LaYMo2O8 (I-4m2)

LaYMo2O8 was modelled from GdMoO4 (I41/amd; itself a constructed crystal) by replacing Gd by La, then replacing 50% of the La by Y in an ordered pattern.

r2SCAN: meta-GGA DFT (our DFT code), gave the structure
PBEsol: plane-wave DFT (our DFT code), relaxed for itself
PBEsol+SOC: plane-wave DFT (VASP), at the r2SCAN geometry

Computing times, on virtual CPUs of a shared AMD EPYC server
Method | k-points | One run
r2SCAN (our DFT code) | 6×6×6 | 2 min on 1 CPU
r2SCAN (VASP) | 6×6×6 | not given
PBEsol (our DFT code) | 6×6×6 | 70 s on 1 CPU
PBEsol+SOC (VASP) | 6×6×6 | not given
r2SCAN+rVV10 (our DFT code) | 6×6×6 | 67 s on 1 CPU
MS0 (VASP) | 6×6×6 | not given
HISS (our DFT code) | 4×4×4 | 91 s on 4 CPUs
HSE06 (our DFT code) | 6×6×6 | 1.9 min on 8 CPUs
One run is the wall time to compute the 12-atom cell from scratch, at fixed geometry with those k-points, plus any analysis of its bands, orbitals and charges, which differs between methods.

r2SCAN often misses the gap of magnetic compounds like this one. The density of states is a broadened average over interpolated bands, and can be 20% or more from the value at the Fermi level itself. The spins were started parallel, and another order may lie lower.

The crystal is tetragonal (I-4m2). Its primitive cell in fractional coordinates:
a, b, c = 6.203, 6.203, 6.203 Å; α, β, γ = 107.15°, 107.15°, 114.22°
O 0.1346 0.3224 0.8122
O 0.6175 0.9396 0.6779
O 0.0604 0.7383 0.6779
O 0.6776 0.4898 0.8122
O 0.5102 0.3224 0.1878
O 0.2617 0.9396 0.3221
O 0.0604 0.3825 0.3221
O 0.6776 0.8654 0.1878
Mo 0.5 0.5 0
Mo 0.25 0.75 0.5
Y 0.75 0.25 0.5
La 0 0 0

Method | Formation energy (eV/atom) | Spin moment per atom (μB) | Volume per atom (Å³) | Density of states within 0.4 eV of E_F (states/eV per atom)
r2SCAN | −2.789 | 0.17 | 15.23 | 0.30
PBEsol | −2.594 | 0.16 | 14.97 | 0.53
PBEsol+SOC | n/a | 0.16 | n/a | 0.53

It has no band gap in r2SCAN, and the states at the Fermi level are mainly Mo d and O p. Local-orbital LDA in the program CP2K has no result, as it failed a test of convergence. PBEsol+DMFT in the program w2dynamics has no result, as it moved more charge than its fixed density allows.

At 0 K, PBEsol finds it unstable, with imaginary vibration at the zone centre (down to 278i cm⁻¹).